Relaxed crystal structures

NiTe2 (P-3m1), relaxed in vdW-DF-cx:
{"group": "P-3m1", "cell": {"a": 3.847, "c": 5.17}, "sites": [["Ni", "1a", 0, 0, 0], ["Te", "2d", "1/3", "2/3", 0.2529]]}

Ce2Te5 (Cmcm), relaxed in r2SCAN+rVV10:
{"group": "Cmcm", "cell": {"a": 4.444, "b": 44.371, "c": 4.444}, "sites": [["Ce", "4c", 0, 0.0986, 0.25], ["Ce", "4c", 0, 0.3073, 0.25], ["Te", "4c", 0, 0.1737, 0.25], ["Te", "4c", 0, 0.3806, 0.25], ["Te", "4c", 0, 0.542, 0.25], ["Te", "4c", 0, 0.75, 0.25], ["Te", "4c", 0, 0.9581, 0.25]]}

LaLuTe6 (Amm2), relaxed in r2SCAN+rVV10:
{"group": "Amm2", "cell": {"a": 4.386, "b": 4.309, "c": 25.996}, "sites": [["La", "2a", 0, 0, 0.174], ["Te", "2a", 0, 0, 0.302], ["Te", "2a", 0, 0, 0.5731], ["Te", "2a", 0, 0, 0.9296], ["Lu", "2b", 0.5, 0, 0.8347], ["Te", "2b", 0.5, 0, 0.7138], ["Te", "2b", 0.5, 0, 0.4294], ["Te", "2b", 0.5, 0, 0.0736]]}

NbIrTe4 (P2/m), no spin, relaxed in r2SCAN+rVV10:
{"group": "P2/m", "cell": {"a": 6.243, "b": 3.798, "c": 6.901, "beta": 87.73}, "sites": [["Nb", "1a", 0, 0, 0], ["Ir", "1e", 0.5, 0.5, 0], ["Te", "2m", 0.3446, 0, 0.2421], ["Te", "2n", 0.8165, 0.5, 0.2569]]}

CoTe2 (P-3m1), relaxed in r2SCAN+rVV10:
{"group": "P-3m1", "cell": {"a": 3.748, "c": 5.542}, "sites": [["Co", "1a", 0, 0, 0], ["Te", "2d", "1/3", "2/3", 0.2382]]}

RhTe2 (P-3m1), no spin, relaxed in r2SCAN+rVV10:
{"group": "P-3m1", "cell": {"a": 3.922, "c": 5.405}, "sites": [["Rh", "1a", 0, 0, 0], ["Te", "2d", "1/3", "2/3", 0.254]]}

PdTe2 (P-3m1), no spin, relaxed in r2SCAN+rVV10:
{"group": "P-3m1", "cell": {"a": 4.052, "c": 5.161}, "sites": [["Pd", "1a", 0, 0, 0], ["Te", "2d", "1/3", "2/3", 0.2658]]}

TaNiTe2 (Pmna), relaxed in r2SCAN+rVV10:
{"group": "Pmna", "cell": {"a": 7.891, "b": 7.36, "c": 6.24}, "sites": [["Ni", "4h", 0, 0.1166, 0.1435], ["Ta", "4e", 0.2946, 0, 0], ["Te", "4g", 0.25, 0.3158, 0.25], ["Te", "4h", 0, 0.2219, 0.7491]]}

NbIrTe4 (P2/m), relaxed in r2SCAN+rVV10:
{"group": "P2/m", "cell": {"a": 6.243, "b": 3.798, "c": 6.901, "beta": 87.73}, "sites": [["Nb", "1a", 0, 0, 0], ["Ir", "1e", 0.5, 0.5, 0], ["Te", "2m", 0.3446, 0, 0.2421], ["Te", "2n", 0.8165, 0.5, 0.2569]]}

LaTe3 (Cmcm), relaxed in vdW-DF-cx:
{"group": "Cmcm", "cell": {"a": 4.384, "b": 26.015, "c": 4.402}, "sites": [["La", "4c", 0, 0.1686, 0.25], ["Te", "4c", 0, 0.2963, 0.25], ["Te", "4c", 0, 0.5696, 0.25], ["Te", "4c", 0, 0.9305, 0.25]]}
